Relaxed structures from a DFT study of interstitial H at the coherent twin boundary on (111) in BN (F-43m)

They can include metastable forms and reference structures, such as a clean host or a free molecule. Learned potentials proposed many of the starting structures, and made any amorphous part.

A guest at one site (B192HN192, charge +1), relaxed in r2SCAN:
385
Lattice="7.6573 -4.4209 0 0 8.8419 0 0 0 33.382" pbc="T T T"
N 3.831 -2.21 1.534
N 6.383 -2.21 1.534
N 0.003 0.001 1.534
N 2.555 0.001 1.534
N 5.107 0.001 1.534
N 1.279 2.211 1.534
N 3.831 2.211 1.534
N 6.384 2.211 1.534
N 0.003 4.421 1.534
N 2.555 4.421 1.534
N 5.107 4.422 1.534
N 1.279 6.632 1.534
B 5.107 -2.946 2.046
B 1.279 -0.736 2.045
B 3.831 -0.736 2.046
B 6.384 -0.736 2.046
B 0.003 1.474 2.045
B 2.556 1.475 2.046
B 5.108 1.474 2.046
B 1.279 3.685 2.046
B 3.831 3.685 2.046
B 6.384 3.685 2.045
B 0.003 5.895 2.046
B 2.555 5.895 2.046
N 5.107 -2.946 3.618
N 1.28 -0.736 3.617
N 3.832 -0.736 3.618
N 6.384 -0.736 3.618
N 0.003 1.475 3.617
N 2.556 1.475 3.618
N 5.108 1.474 3.618
N 1.28 3.685 3.618
N 3.832 3.685 3.618
N 6.384 3.685 3.617
N 0.003 5.894 3.618
N 2.555 5.895 3.618
B 6.383 -3.682 4.125
B 2.556 -1.473 4.128
B 5.107 -1.472 4.129
B 1.281 0.738 4.125
B 3.833 0.738 4.129
B 6.384 0.736 4.129
B 0.003 2.949 4.128
B 2.557 2.949 4.129
B 5.107 2.948 4.128
B 1.28 5.157 4.129
B 3.831 5.159 4.129
B 0.003 7.368 4.125
N 6.384 -3.682 5.699
N 2.557 -1.473 5.702
N 5.107 -1.471 5.704
N 1.281 0.739 5.699
N 3.834 0.739 5.703
N 6.385 0.736 5.704
N 0.003 2.95 5.702
N 2.558 2.95 5.703
N 5.108 2.948 5.702
N 1.28 5.157 5.704
N 3.831 5.16 5.704
N 0.004 7.368 5.699
B 3.832 -2.209 6.218
B 6.381 -2.204 6.207
B 0.004 0.002 6.188
B 2.562 0.002 6.207
B 5.109 0.001 6.219
B 1.284 2.217 6.207
B 3.832 2.212 6.217
B 6.383 2.206 6.207
B 0.004 4.422 6.218
B 2.556 4.422 6.219
B 5.103 4.423 6.207
B 1.282 6.627 6.207
N 3.834 -2.21 7.795
N 6.381 -2.203 7.781
N 0.005 0.002 7.774
N 2.564 0.001 7.78
N 5.109 0.002 7.797
N 1.284 2.219 7.78
N 3.832 2.211 7.795
N 6.382 2.206 7.782
N 0.004 4.424 7.795
N 2.557 4.422 7.797
N 5.102 4.422 7.782
N 1.284 6.626 7.781
B 5.106 -2.944 8.312
B 1.318 -0.757 8.253
B 3.838 -0.737 8.317
B 6.383 -0.731 8.318
B 0.004 1.518 8.253
B 2.56 1.477 8.311
B 5.105 1.471 8.318
B 1.282 3.691 8.317
B 3.828 3.684 8.318
B 6.352 3.666 8.252
B 0.004 5.892 8.312
B 2.56 5.892 8.318
N 5.105 -2.945 9.899
N 1.29 -0.738 9.855
N 3.828 -0.732 9.902
N 6.384 -0.744 9.904
B 0.023 0.012 9.877
N 0.007 1.484 9.855
N 2.56 1.477 9.897
N 5.115 1.478 9.904
N 1.281 3.679 9.902
N 3.839 3.689 9.904
N 6.385 3.685 9.856
N 0.003 5.892 9.899
N 2.549 5.899 9.904
B 3.823 -2.205 10.433
B 6.368 -2.214 10.431
B 2.562 0.015 10.427
B 5.108 0 10.433
B 1.295 2.21 10.427
B 3.839 2.216 10.432
B 6.396 2.198 10.43
B 0.003 4.412 10.433
B 2.555 4.422 10.433
B 5.102 4.439 10.43
B 1.267 6.621 10.431
H 7.444 4.297 11.276
N 6.384 -2.221 11.998
N 2.543 0 11.99
N 5.104 -0.001 11.993
N 1.272 2.201 11.99
N 3.831 2.211 11.992
N 6.387 2.216 11.998
N 0 4.417 11.993
N 2.552 4.42 11.993
N 5.113 4.422 11.998
N 1.269 6.638 11.998
N 3.826 6.632 11.993
N 7.642 4.411 12.235
B 5.1 -1.473 12.525
B 7.656 -1.477 12.525
B 3.83 0.738 12.523
B 6.381 0.73 12.525
B 2.555 2.946 12.523
B 5.104 2.946 12.527
B 1.275 5.152 12.525
B 3.824 5.159 12.525
B 2.55 7.368 12.525
B 1.297 0.748 12.563
B 7.656 2.907 12.602
B 6.346 5.175 12.602
N 5.1 -1.475 14.082
N 7.655 -1.477 14.081
N 1.284 0.74 14.105
N 3.827 0.736 14.079
N 6.379 0.732 14.082
N 2.551 2.945 14.079
N 5.104 2.946 14.083
N 7.655 2.923 14.125
N 1.274 5.153 14.082
N 3.824 5.157 14.082
N 6.359 5.166 14.125
N 2.549 7.367 14.081
B 7.655 -2.942 14.629
B 3.826 -0.737 14.61
B 6.377 -0.74 14.611
B 2.557 1.475 14.621
B 5.103 1.47 14.611
B 7.655 1.458 14.631
B 1.276 3.681 14.61
B 3.825 3.683 14.611
B 6.371 3.677 14.635
B 2.548 5.892 14.611
B 5.091 5.899 14.631
B 1.28 8.099 14.629
N 7.656 -2.948 16.173
N 3.826 -0.738 16.165
N 6.378 -0.74 16.165
N 2.554 1.474 16.17
N 5.103 1.471 16.165
N 7.655 1.463 16.176
N 1.275 3.681 16.165
N 3.826 3.683 16.165
N 6.376 3.68 16.176
N 2.549 5.893 16.165
N 5.096 5.896 16.176
N 1.276 8.102 16.173
B 6.376 -2.211 16.698
B 2.552 -0.001 16.697
B 5.102 -0.002 16.693
B 7.655 -0.006 16.698
B 1.276 2.21 16.697
B 3.828 2.209 16.695
B 6.378 2.205 16.699
B 2.55 4.419 16.693
B 5.099 4.42 16.699
B 7.655 4.419 16.7
B 1.274 6.626 16.698
B 3.823 6.631 16.698
N 6.378 -2.212 18.249
N 2.551 -0.001 18.248
N 5.103 -0.002 18.246
N 7.655 -0.005 18.249
N 1.275 2.209 18.248
N 3.828 2.209 18.247
N 6.379 2.207 18.249
N 2.55 4.419 18.246
N 5.101 4.419 18.249
N 7.655 4.419 18.249
N 1.274 6.629 18.249
N 3.824 6.631 18.249
B 5.102 -1.475 18.774
B 7.656 -1.476 18.775
B 1.275 0.735 18.774
B 3.827 0.735 18.773
B 6.379 0.733 18.774
B 2.551 2.946 18.773
B 5.103 2.945 18.775
B 7.655 2.945 18.775
B 1.274 5.155 18.774
B 3.826 5.156 18.774
B 6.378 5.156 18.775
B 2.55 7.367 18.775
N 5.103 -1.475 20.328
N 7.656 -1.476 20.328
N 1.275 0.735 20.328
N 3.827 0.735 20.327
N 6.379 0.734 20.328
N 2.551 2.946 20.327
N 5.103 2.945 20.328
N 7.656 2.945 20.328
N 1.275 5.156 20.328
N 3.827 5.156 20.328
N 6.379 5.156 20.328
N 2.551 7.367 20.328
B 7.656 -2.949 20.852
B 3.827 -0.738 20.852
B 6.38 -0.739 20.852
B 2.551 1.472 20.852
B 5.104 1.472 20.852
B 7.656 1.472 20.852
B 1.275 3.682 20.852
B 3.827 3.682 20.852
B 6.38 3.682 20.852
B 2.551 5.893 20.852
B 5.103 5.893 20.852
B 1.275 8.103 20.852
N 7.656 -2.949 22.408
N 3.828 -0.738 22.408
N 6.38 -0.738 22.408
N 2.552 1.472 22.408
N 5.104 1.472 22.408
N 7.656 1.472 22.408
N 1.275 3.683 22.408
N 3.828 3.683 22.408
N 6.38 3.683 22.408
N 2.551 5.893 22.408
N 5.104 5.893 22.408
N 1.275 8.104 22.408
B 6.38 -2.212 22.93
B 2.552 -0.001 22.93
B 5.104 -0.001 22.93
B 7.656 -0.002 22.93
B 1.275 2.209 22.93
B 3.828 2.209 22.93
B 6.38 2.209 22.93
B 2.552 4.42 22.93
B 5.104 4.42 22.93
B 7.656 4.419 22.93
B 1.275 6.63 22.93
B 3.828 6.63 22.93
N 6.381 -2.212 24.487
N 2.552 -0.001 24.487
N 5.104 -0.001 24.487
N 1.276 2.209 24.487
N 3.828 2.209 24.487
N 6.381 2.209 24.487
N 0 4.42 24.487
N 2.552 4.42 24.487
N 5.104 4.42 24.487
N 1.276 6.63 24.487
N 3.828 6.63 24.487
N 0 8.841 24.487
B 5.105 -1.475 25.013
B 1.276 0.736 25.013
B 3.828 0.736 25.013
B 6.381 0.736 25.013
B 0 2.946 25.012
B 2.552 2.946 25.013
B 5.105 2.946 25.012
B 1.276 5.157 25.013
B 3.828 5.157 25.013
B 6.381 5.157 25.013
B 0 7.367 25.013
B 2.552 7.367 25.012
N 6.381 -3.685 26.585
N 2.553 -1.474 26.585
N 5.105 -1.474 26.585
N 1.276 0.736 26.585
N 3.829 0.736 26.585
N 6.381 0.736 26.585
N 0 2.946 26.585
N 2.553 2.946 26.585
N 5.105 2.946 26.585
N 1.276 5.157 26.585
N 3.829 5.157 26.585
N 0 7.367 26.585
B 3.829 -2.211 27.107
B 6.381 -2.211 27.107
B 0 -0.001 27.107
B 2.553 -0.001 27.107
B 5.105 -0.001 27.107
B 1.277 2.21 27.107
B 3.829 2.21 27.107
B 6.381 2.21 27.107
B 0 4.42 27.107
B 2.553 4.42 27.107
B 5.105 4.42 27.107
B 1.277 6.631 27.107
N 3.829 -2.211 28.668
N 6.382 -2.211 28.668
N 0.001 -0.001 28.668
N 2.553 -0.001 28.668
N 5.106 -0.001 28.668
N 1.277 2.21 28.668
N 3.829 2.21 28.668
N 6.382 2.21 28.668
N 0.001 4.42 28.668
N 2.553 4.42 28.668
N 5.106 4.42 28.668
N 1.277 6.631 28.668
B 5.106 -2.948 29.186
B 1.277 -0.737 29.186
B 3.83 -0.737 29.186
B 6.382 -0.737 29.186
B 0.001 1.473 29.186
B 2.553 1.473 29.186
B 5.106 1.473 29.186
B 1.277 3.684 29.186
B 3.83 3.684 29.186
B 6.382 3.684 29.186
B 0.001 5.894 29.186
B 2.553 5.894 29.186
N 5.106 -2.947 30.75
N 1.278 -0.737 30.75
N 3.83 -0.737 30.75
N 6.382 -0.737 30.75
N 0.001 1.473 30.75
N 2.554 1.473 30.75
N 5.106 1.473 30.75
N 1.278 3.684 30.75
N 3.83 3.684 30.75
N 6.382 3.684 30.75
N 0.001 5.894 30.75
N 2.554 5.894 30.75
B 6.383 -3.684 31.266
B 2.554 -1.474 31.266
B 5.106 -1.474 31.266
B 1.278 0.737 31.266
B 3.83 0.737 31.266
B 6.383 0.737 31.266
B 0.002 2.947 31.266
B 2.554 2.947 31.266
B 5.106 2.947 31.266
B 1.278 5.158 31.266
B 3.83 5.158 31.266
B 0.002 7.368 31.266
N 6.383 -3.684 32.833
N 2.554 -1.473 32.833
N 5.107 -1.473 32.833
N 1.278 0.737 32.833
N 3.831 0.737 32.833
N 6.383 0.737 32.833
N 0.002 2.947 32.833
N 2.554 2.947 32.833
N 5.107 2.947 32.833
N 1.278 5.158 32.833
N 3.831 5.158 32.833
N 0.002 7.368 32.833
B 3.831 -2.21 33.346
B 6.383 -2.21 33.346
B 0.002 0 33.346
B 2.555 0 33.346
B 5.107 0 33.346
B 1.278 2.211 33.346
B 3.831 2.211 33.346
B 6.383 2.211 33.346
B 0.002 4.421 33.346
B 2.555 4.421 33.346
B 5.107 4.421 33.346
B 1.278 6.632 33.346

A guest at one site (B192HN192, charge +1), relaxed in r2SCAN:
385
Lattice="7.6573 -4.4209 0 0 8.8419 0 0 0 33.382" pbc="T T T"
H 1.276 1.762 0.871
N 0.005 4.412 1.549
N 2.547 4.412 1.549
N 6.39 -2.215 1.562
N 0 0.006 1.562
N 2.552 0.006 1.562
N 5.108 -0.003 1.555
N 3.82 2.206 1.562
N 6.381 2.208 1.554
N 5.101 4.418 1.555
N 1.276 6.633 1.554
N 3.829 6.629 1.554
N 1.276 2.179 1.78
B 3.835 -0.743 2.087
B 6.382 -0.74 2.086
B 5.11 1.468 2.087
B 1.276 3.707 2.106
B 3.827 3.681 2.086
B 6.375 3.678 2.087
B 0.001 5.895 2.083
B 2.551 5.895 2.083
B 5.1 5.889 2.087
B 1.276 8.102 2.09
B 7.615 -2.973 2.17
B 2.594 1.448 2.17
N 3.832 -0.743 3.644
N 6.383 -0.742 3.643
N 5.107 1.467 3.644
N 3.827 3.679 3.643
N 6.378 3.677 3.644
N 0.001 5.89 3.64
N 2.551 5.89 3.64
N 5.102 5.888 3.644
N 1.276 8.101 3.645
N 7.637 -2.964 3.688
N 2.573 1.457 3.688
N 1.276 3.684 3.655
B 5.105 -1.481 4.173
B 7.651 -1.476 4.188
B 1.276 0.722 4.197
B 3.842 0.724 4.194
B 6.383 0.732 4.172
B 2.559 2.945 4.188
B 5.104 2.94 4.173
B 7.656 2.941 4.172
B 6.368 5.145 4.194
B 1.276 5.158 4.178
B 3.826 5.153 4.172
B 2.554 7.362 4.172
N 5.106 -1.48 5.727
N 7.656 -1.477 5.733
N 1.276 0.728 5.737
N 3.836 0.727 5.737
N 6.383 0.731 5.726
N 2.553 2.944 5.733
N 5.104 2.941 5.727
N 6.374 5.148 5.737
N 1.276 5.155 5.728
N 3.827 5.152 5.726
N -0.001 7.363 5.726
N 2.553 7.363 5.726
B 6.379 -2.217 6.259
B 2.555 -0.008 6.261
B 5.109 -0.007 6.259
B 1.276 2.206 6.26
B 3.831 2.204 6.259
B 6.381 2.205 6.254
B 0 4.418 6.257
B 2.552 4.418 6.257
B 5.101 4.414 6.259
B 7.655 4.413 6.261
B 1.276 6.627 6.255
B 3.829 6.626 6.254
N 6.381 -2.215 7.809
N 2.553 -0.006 7.81
N 5.107 -0.006 7.81
N 1.276 2.206 7.809
N 3.829 2.205 7.809
N 6.381 2.206 7.807
N 0 4.417 7.808
N 2.552 4.417 7.808
N 5.102 4.415 7.81
N 7.656 4.415 7.81
N 1.276 6.627 7.807
N 3.829 6.627 7.807
B 3.83 -0.742 8.339
B 6.382 -0.741 8.34
B -0.001 1.469 8.34
B 2.553 1.469 8.34
B 5.106 1.469 8.339
B 1.276 3.68 8.339
B 3.828 3.68 8.34
B 6.38 3.679 8.339
B 0 5.891 8.338
B 2.552 5.891 8.338
B 5.104 5.89 8.339
B 1.276 8.1 8.34
N 3.829 -0.741 9.905
N 6.382 -0.741 9.905
N 0 1.47 9.905
N 2.553 1.47 9.905
N 5.105 1.47 9.905
N 1.276 3.681 9.905
N 3.828 3.68 9.905
N 6.381 3.68 9.905
N 0 5.891 9.904
N 2.552 5.891 9.904
N 5.105 5.891 9.905
N 1.276 8.101 9.905
B 6.381 -2.214 10.432
B 2.553 -0.004 10.432
B 5.105 -0.004 10.432
B 1.276 2.207 10.432
B 3.829 2.207 10.432
B 6.381 2.207 10.432
B 0 4.418 10.432
B 2.552 4.418 10.432
B 5.105 4.417 10.432
B 1.276 6.628 10.432
B 3.829 6.628 10.432
B 0 8.838 10.432
N 6.381 -2.213 11.987
N 2.552 -0.003 11.987
N 5.105 -0.003 11.987
N 1.276 2.208 11.987
N 3.829 2.208 11.987
N 6.381 2.208 11.987
N 0 4.418 11.987
N 2.552 4.418 11.987
N 5.105 4.418 11.987
N 1.276 6.629 11.987
N 3.829 6.629 11.987
N 0 8.839 11.987
B 5.105 -1.476 12.51
B 1.276 0.734 12.51
B 3.829 0.734 12.51
B 6.381 0.734 12.51
B 0 2.945 12.51
B 2.552 2.945 12.51
B 5.105 2.945 12.51
B 1.276 5.155 12.51
B 3.829 5.155 12.51
B 6.381 5.155 12.51
B 0 7.366 12.51
B 2.552 7.366 12.51
N 5.105 -1.475 14.067
N 1.276 0.735 14.067
N 3.829 0.735 14.067
N 6.381 0.735 14.067
N 0 2.946 14.067
N 2.552 2.946 14.067
N 5.105 2.946 14.067
N 1.276 5.156 14.067
N 3.829 5.156 14.067
N 6.381 5.156 14.067
N 0 7.366 14.067
N 2.552 7.366 14.067
B 3.829 -0.738 14.588
B 6.381 -0.738 14.588
B 0 1.472 14.588
B 2.552 1.472 14.588
B 5.105 1.472 14.588
B 1.276 3.683 14.588
B 3.829 3.683 14.588
B 6.381 3.683 14.588
B 0 5.893 14.588
B 2.552 5.893 14.588
B 5.105 5.893 14.588
B 1.276 8.104 14.588
N 5.105 -2.948 16.148
N 1.276 -0.738 16.148
N 3.829 -0.738 16.148
N 6.381 -0.738 16.148
N 0 1.473 16.148
N 2.552 1.473 16.148
N 5.105 1.473 16.148
N 1.276 3.683 16.148
N 3.829 3.683 16.148
N 6.381 3.683 16.148
N 0 5.894 16.148
N 2.552 5.894 16.148
B 3.829 -2.211 16.667
B 6.381 -2.211 16.667
B 0 0 16.667
B 2.552 0 16.667
B 5.105 0 16.667
B 1.276 2.21 16.667
B 3.829 2.21 16.667
B 6.381 2.21 16.667
B 0 4.42 16.667
B 2.552 4.42 16.667
B 5.105 4.42 16.667
B 1.276 6.631 16.667
N 3.829 -2.21 18.229
N 6.381 -2.21 18.229
N 0 0 18.229
N 2.552 0 18.229
N 5.105 0 18.229
N 1.276 2.211 18.229
N 3.829 2.211 18.229
N 6.381 2.211 18.229
N 0 4.421 18.229
N 2.552 4.421 18.229
N 5.105 4.421 18.229
N 1.276 6.632 18.229
B 6.381 -3.684 18.747
B 2.552 -1.473 18.747
B 5.105 -1.473 18.747
B 1.276 0.737 18.747
B 3.829 0.737 18.747
B 6.381 0.737 18.747
B 0 2.948 18.747
B 2.552 2.948 18.747
B 5.105 2.948 18.747
B 1.276 5.158 18.747
B 3.829 5.158 18.747
B 0 7.369 18.747
N 6.381 -3.683 20.311
N 2.552 -1.472 20.311
N 5.105 -1.472 20.311
N 1.276 0.738 20.311
N 3.829 0.738 20.311
N 6.381 0.738 20.311
N 0 2.949 20.311
N 2.552 2.949 20.311
N 5.105 2.949 20.311
N 1.276 5.159 20.311
N 3.829 5.159 20.311
N 0 7.37 20.311
B 5.105 -2.946 20.827
B 1.276 -0.735 20.827
B 3.829 -0.735 20.827
B 6.381 -0.735 20.827
B 0 1.475 20.827
B 2.552 1.475 20.827
B 5.105 1.475 20.827
B 1.276 3.686 20.827
B 3.829 3.686 20.827
B 6.381 3.686 20.827
B 0 5.896 20.827
B 2.552 5.896 20.827
N 5.105 -2.945 22.394
N 1.276 -0.734 22.394
N 3.829 -0.734 22.394
N 6.381 -0.734 22.394
N 0 1.476 22.394
N 2.552 1.476 22.394
N 5.105 1.476 22.394
N 1.276 3.687 22.394
N 3.829 3.687 22.394
N 6.381 3.687 22.394
N 0 5.897 22.394
N 2.552 5.897 22.394
B 3.829 -2.208 22.907
B 6.381 -2.208 22.908
B 0 0.003 22.908
B 2.552 0.003 22.908
B 5.105 0.003 22.907
B 1.276 2.213 22.908
B 3.829 2.213 22.908
B 6.381 2.213 22.908
B 0 4.424 22.908
B 2.552 4.424 22.908
B 5.105 4.424 22.907
B 1.276 6.634 22.908
N 3.829 -2.207 24.476
N 6.381 -2.207 24.476
N 0 0.003 24.476
N 2.552 0.003 24.476
N 5.105 0.004 24.476
N 1.276 2.214 24.476
N 3.829 2.214 24.476
N 6.381 2.214 24.476
N 0 4.425 24.476
N 2.553 4.425 24.476
N 5.105 4.425 24.476
N 1.276 6.635 24.476
B 6.381 -3.68 24.993
B 2.552 -1.47 24.993
B 5.104 -1.47 24.993
B 1.276 0.74 24.993
B 3.829 0.741 24.993
B 6.381 0.741 24.993
B 0 2.951 24.993
B 2.553 2.951 24.993
B 5.105 2.951 24.993
B 1.276 5.162 24.993
B 3.829 5.162 24.993
B 0 7.372 24.993
N 6.381 -3.679 26.577
N 2.552 -1.47 26.578
N 5.104 -1.469 26.577
N 1.276 0.741 26.576
N 3.828 0.741 26.577
N 6.38 0.742 26.577
N -0.001 2.952 26.576
N 2.553 2.952 26.576
N 5.106 2.952 26.577
N 1.276 5.162 26.577
N 3.83 5.163 26.577
N 0 7.372 26.578
B 3.829 -2.206 27.092
B 6.38 -2.205 27.089
B 0 0.003 27.089
B 2.553 0.003 27.089
B 5.104 0.006 27.091
B 7.656 0.006 27.089
B 1.276 2.215 27.087
B 3.83 2.216 27.089
B 6.381 2.215 27.092
B 2.554 4.427 27.089
B 5.106 4.426 27.091
B 1.276 6.635 27.091
N 3.829 -2.205 28.667
N 6.379 -2.204 28.661
N -0.001 0.003 28.662
N 2.553 0.003 28.662
N 5.103 0.007 28.664
N 7.655 0.007 28.661
N 1.276 2.216 28.658
N 3.831 2.217 28.661
N 6.381 2.216 28.667
N 2.554 4.428 28.661
N 5.107 4.428 28.664
N 1.276 6.636 28.665
B 5.104 -2.941 29.178
B 7.653 -2.943 29.161
B 1.276 -0.736 29.169
B 3.829 -0.732 29.179
B 6.376 -0.728 29.168
B 2.556 1.478 29.161
B 5.106 1.48 29.178
B 7.656 1.481 29.178
B 1.276 3.694 29.161
B 3.833 3.693 29.168
B 6.38 3.689 29.179
B 2.553 5.902 29.178
N 7.653 -2.942 30.735
N 1.276 -0.734 30.747
N 6.375 -0.727 30.744
N 2.557 1.479 30.735
N 1.276 3.695 30.734
N 3.834 3.694 30.744
N 5.104 -2.942 30.756
N 3.83 -0.731 30.757
N 5.105 1.479 30.756
N 6.38 3.689 30.757
N 0 5.903 30.756
N 2.553 5.903 30.756
B 7.639 -1.456 31.21
B 1.276 0.729 31.209
B 2.57 2.965 31.21
B 2.556 -1.467 31.274
B 5.104 -1.471 31.274
B 3.835 0.739 31.268
B 6.382 0.746 31.273
B 5.106 2.95 31.274
B 7.654 2.954 31.274
B 1.276 5.173 31.267
B 3.828 5.167 31.273
B 6.374 5.16 31.268
N 6.378 -3.681 32.846
N 2.552 -1.46 32.849
N 5.113 -1.473 32.849
N 3.832 0.74 32.846
N 6.386 0.74 32.846
N 1.276 0.755 32.81
N 5.097 2.948 32.849
N 0 2.959 32.811
N 2.552 2.959 32.811
N 1.276 5.169 32.843
N 3.824 5.161 32.846
N 0 7.382 32.849
B 1.276 2.255 32.944
B 3.83 -2.207 33.374
B 6.377 -2.222 33.374
B 2.573 0.005 33.371
B 5.113 -0.001 33.375
B 3.833 2.199 33.374
B 6.379 2.214 33.374
B 0.007 4.441 33.367
B 2.545 4.441 33.367
B 5.096 4.42 33.375
B 7.637 4.426 33.371
B 1.276 6.644 33.374
